Relaxed surfaces of NaSnP2Al (R3m)

Miller indices refer to the conventional cell with roughly a = 3.9 Å, c = 27.0 Å. A slab's termination, or an adsorbate's site, needn't be the most stable one. Unless it was free, the lattice is the bulk crystal's, which may come from another functional.

A (0001) slab (2 Al, 2 Na, 4 P and 2 Sn atoms), relaxed in r2SCAN+rVV10 with the first 4 atoms held:
10
Lattice="3.8599 0 0 -1.93 3.3428 0 0 0 30.3868" pbc="T T F"
P 0 2.229 12.551
Sn 0 0 13.817
Na 0 2.229 16.57
P 0 0 18.514
Na 0 0 7.485
P 1.93 1.114 9.339
Al 0 2.229 10.186
Al 1.93 1.114 19.349
P 1.93 1.114 21.709
Sn 0 2.229 23.002

A (11-20) slab (6 Al, 6 Na, 12 P and 6 Sn atoms), relaxed in r2SCAN+rVV10:
30
Lattice="6.6856 0 0 2.2285 9.1602 0 0 0 24.4698" pbc="T T F"
P 2.341 5.252 7.138
Na 6.549 0.228 7.321
P 4.432 1.984 7.355
Sn 6.956 6.508 7.766
Al 2.549 3.077 7.928
Na 3.285 0.093 9.217
P 1.04 1.995 9.336
Al 5.452 2.725 9.292
P 5.53 5.119 9.335
Sn 3.305 6.426 9.262
P 2.205 5.132 11.237
Na 6.632 0.005 11.261
P 4.395 1.928 11.273
Al 2.174 2.743 11.306
Sn 6.668 6.417 11.306
Na 3.289 0.005 13.209
P 1.053 1.928 13.196
Al 5.516 2.743 13.163
P 5.548 5.132 13.232
Sn 3.325 6.417 13.164
P 4.383 1.995 15.133
P 2.187 5.119 15.135
Al 2.109 2.725 15.177
Sn 6.647 6.426 15.208
Na 6.628 0.093 15.253
Al 5.892 3.077 16.542
Sn 3.613 6.508 16.704
Na 3.206 0.228 17.149
P 1.089 1.984 17.115
P 5.684 5.252 17.332

A (0001) slab (4 Al, 4 Na, 8 P and 4 Sn atoms), relaxed in r2SCAN+rVV10 with the first 10 atoms held:
20
Lattice="3.8599 0 0 0 6.6856 0 0 0 33.1404" pbc="T T F"
P 0 2.229 12.551
P 1.93 5.571 12.551
Sn 0 0 13.817
Sn 1.93 3.343 13.817
Na 0 2.229 16.57
Na 1.93 5.571 16.57
P 0 0 18.514
P 1.93 3.343 18.514
Al 1.93 1.114 19.329
Al 0 4.457 19.329
Na 0 0.017 7.711
P 0 4.464 9.348
P 1.93 1.108 9.389
Al 0 2.262 10.126
Al 1.93 5.538 10.164
P 1.93 1.076 21.719
P 0 4.48 21.739
Sn 0 2.237 22.918
Sn 1.93 5.541 23.049
Na 1.93 1.167 25.155

A (01-12) slab (10 Al, 10 Na, 20 P and 10 Sn atoms), relaxed in r2SCAN+rVV10 with the first 24 atoms held:
50
Lattice="7.7199 0 0 0 9.4274 0 0 0 31.0603" pbc="T T F"
P 1.93 0.63 11.768
P 5.79 0.63 11.768
Na 0 7.905 12.392
Na 3.86 7.905 12.392
Sn 0 4.703 13.906
Sn 3.86 4.703 13.906
Al 1.93 0.895 14.126
Al 5.79 0.895 14.126
P 1.93 3.21 14.69
P 5.79 3.21 14.69
P 0 9.267 15.017
P 3.86 9.267 15.017
Na 1.93 7.115 15.64
Na 5.79 7.115 15.64
Sn 1.93 3.913 17.154
Sn 5.79 3.913 17.154
Al 0 0.105 17.374
Al 3.86 0.105 17.374
P 0 2.419 17.938
P 3.86 2.419 17.938
P 1.93 8.477 18.265
P 5.79 8.477 18.265
Na 0 6.325 18.888
Na 3.86 6.325 18.888
P 2.177 5.048 7.992
P 5.547 5.051 7.989
Sn 0.003 6.295 8
Al 1.934 2.807 8.337
Al 5.786 2.808 8.337
P -0.001 1.544 8.542
P 3.86 1.479 8.526
Na 1.867 8.772 9.068
Na 5.852 8.77 9.066
Sn 1.953 5.522 10.568
Sn 5.768 5.524 10.566
Al 3.86 1.681 10.924
Al 0 1.72 10.952
P -0.001 4.044 11.406
P 3.861 4.012 11.406
Sn 0.051 3.063 20.493
Sn 3.811 3.062 20.492
Al 5.789 8.833 20.482
Al 1.929 8.976 20.728
P 5.792 1.646 21.319
P 1.931 1.761 21.56
P 3.946 7.885 21.637
P 7.632 7.885 21.638
Na 5.79 5.615 21.758
Na 1.93 5.817 22.053
Sn 5.79 9.206 23.292

A (10-17) slab (6 Al, 6 Na, 12 P and 6 Sn atoms), relaxed in r2SCAN+rVV10 with the first 13 atoms held:
30
Lattice="3.8599 0 0 -1.93 12.0311 0 0 0 29.5906" pbc="T T F"
P 0 6.849 11.624
P 0 2.97 12
Sn 0 9.258 12.5
Al 0 5.035 13.169
Na 1.93 2.213 14.109
P 1.93 9.017 14.169
P 1.93 5.138 14.545
Sn 1.93 11.425 15.045
Al 1.93 7.203 15.714
Na 0 4.38 16.654
P 0 11.184 16.714
P 0 7.305 17.09
Sn 1.93 1.561 17.591
Sn 0 4.355 7.229
Al 0 1.881 8.41
P 1.93 4.662 8.987
Na 0 9.837 9.291
P 1.93 0.85 9.359
Sn 1.93 7.058 9.914
Al 1.93 2.985 10.644
Na 0 0.1 11.611
Al 0 9.361 18.293
P 0 1.472 19.174
Na 1.93 6.388 19.297
P 1.93 9.436 19.707
Al 1.93 11.694 20.636
Sn 0 3.357 20.933
Na 0 9.353 21.833
P 1.93 0.066 21.932
P 1.93 2.259 22.308

A (0001) slab (8 Al, 8 Na, 16 P and 8 Sn atoms), relaxed in r2SCAN+rVV10 with the first 20 atoms held:
40
Lattice="7.7199 0 0 -3.8599 6.6856 0 0 0 33.1404" pbc="T T F"
P 0 2.229 12.551
P 3.86 2.229 12.551
P -1.93 5.571 12.551
P 1.93 5.571 12.551
Sn 0 0 13.817
Sn 3.86 0 13.817
Sn -1.93 3.343 13.817
Sn 1.93 3.343 13.817
Na 0 2.229 16.57
Na 3.86 2.229 16.57
Na -1.93 5.571 16.57
Na 1.93 5.571 16.57
P 0 0 18.514
P 3.86 0 18.514
P -1.93 3.343 18.514
P 1.93 3.343 18.514
Al 1.93 1.114 19.329
Al 5.79 1.114 19.329
Al 0 4.457 19.329
Al 3.86 4.457 19.329
Na 0 0 7.674
Na 3.86 0 7.674
Na 1.93 3.343 7.674
P 5.79 1.107 9.342
P 0.006 4.46 9.342
P 3.854 4.46 9.342
P 1.93 1.114 9.372
Al -0.03 2.246 10.173
Al 3.89 2.246 10.173
Al -1.93 5.537 10.173
Al 1.93 5.571 10.204
P 1.93 1.114 21.667
P 5.79 1.089 21.702
P 0.022 4.469 21.702
P 3.838 4.469 21.702
Sn -0.011 2.235 22.954
Sn 3.871 2.235 22.954
Sn -1.93 5.559 22.954
Sn 1.93 5.571 23.084
Na 1.93 1.114 25.127
